Relaxed structures: GaAs/In0.5Al0.25Ga0.25P on GaAs(001)

Each layer is strained to the substrate's lattice, and an alloy is one quasirandom cell.

A superlattice of the two layers (Al5As24Ga29In14P24), relaxed in r2SCAN:
96
Lattice="7.9917 0 0 0 7.9917 0 0 0 33.9725" pbc="T T T"
Ga 7.977 7.974 0.731
Ga 4.012 4.009 0.778
Ga 7.977 4.008 0.763
Ga 4.012 7.974 0.767
As 1.99 7.97 2.14
As 1.995 4.013 2.155
As 5.999 3.995 2.189
As 6.003 7.988 2.174
Ga 1.996 1.994 3.536
Ga 5.998 1.993 3.575
Ga 1.995 5.995 3.571
Ga 5.997 5.995 3.579
As 0.01 1.995 4.965
As 3.988 1.994 4.961
As 0.003 5.994 4.978
As 3.994 5.994 4.973
Ga 0.004 0.001 6.373
Ga 3.994 0.001 6.372
Ga 0.004 3.992 6.372
Ga 3.994 3.992 6.372
As 5.995 0 7.773
As 1.997 3.994 7.78
As 5.997 3.993 7.776
As 1.998 7.991 7.777
Ga 1.996 1.994 9.18
Ga 5.997 1.994 9.18
Ga 1.996 5.995 9.181
Ga 5.997 5.995 9.18
As 0.002 1.987 10.588
As 3.996 1.995 10.573
As 0.003 6.001 10.593
As 3.995 5.994 10.578
Ga 0.003 0.002 12.018
Ga 3.994 0.002 11.978
Ga 0.003 3.991 11.979
Ga 3.994 3.991 11.973
As 2.02 0.007 13.413
As 5.972 0.002 13.399
As 2.002 3.985 13.382
As 5.991 3.992 13.367
Ga 2.019 2.011 14.826
Ga 5.976 2.012 14.791
Ga 2.017 5.978 14.787
Ga 5.975 5.978 14.779
As 7.988 5.995 16.128
As 7.975 1.994 16.164
As 4.018 2.079 16.245
As 4 5.914 16.209
Ga 4.014 4.016 17.73
In 7.969 4.012 17.769
In 4.017 7.976 17.774
In 7.965 7.973 17.779
P 2.114 4 19.113
P 5.872 4.091 19.198
P 1.996 0.007 19.254
P 5.989 7.896 19.341
In 2.042 2.048 20.704
In 5.954 2.041 20.695
In 2.04 5.955 20.703
Al 5.955 5.952 20.668
P 7.878 5.877 22.039
P 7.991 2.109 22.165
P 4.117 5.996 22.161
P 4.001 2.002 22.285
Ga 4.029 4.032 23.513
Ga 7.954 4.031 23.502
Al 4.029 7.964 23.519
In 7.951 7.955 23.506
P 1.996 4.109 24.757
P 5.991 4.006 24.868
P 2.104 7.884 24.864
P 5.879 0.007 24.977
In 2.032 2.037 26.219
Ga 5.956 2.044 26.226
Al 2.032 5.96 26.211
Al 5.963 5.968 26.221
P 0.001 5.987 27.437
P 7.88 2 27.56
P 4 5.876 27.564
P 4.107 2.111 27.684
In 7.955 4.035 29.03
In 7.946 7.949 29.02
In 4.036 7.953 29.025
Ga 4.038 4.034 29.054
P 2.094 4 30.387
P 1.993 0 30.471
P 5.902 4.117 30.521
P 5.993 7.871 30.608
In 2.018 2.022 31.945
In 5.978 2.019 31.947
In 2.016 5.972 31.954
Al 5.976 5.973 31.991
P 4.085 5.987 33.418
P 7.904 5.969 33.38
P 0.002 2.013 33.456
P 3.998 2 33.493
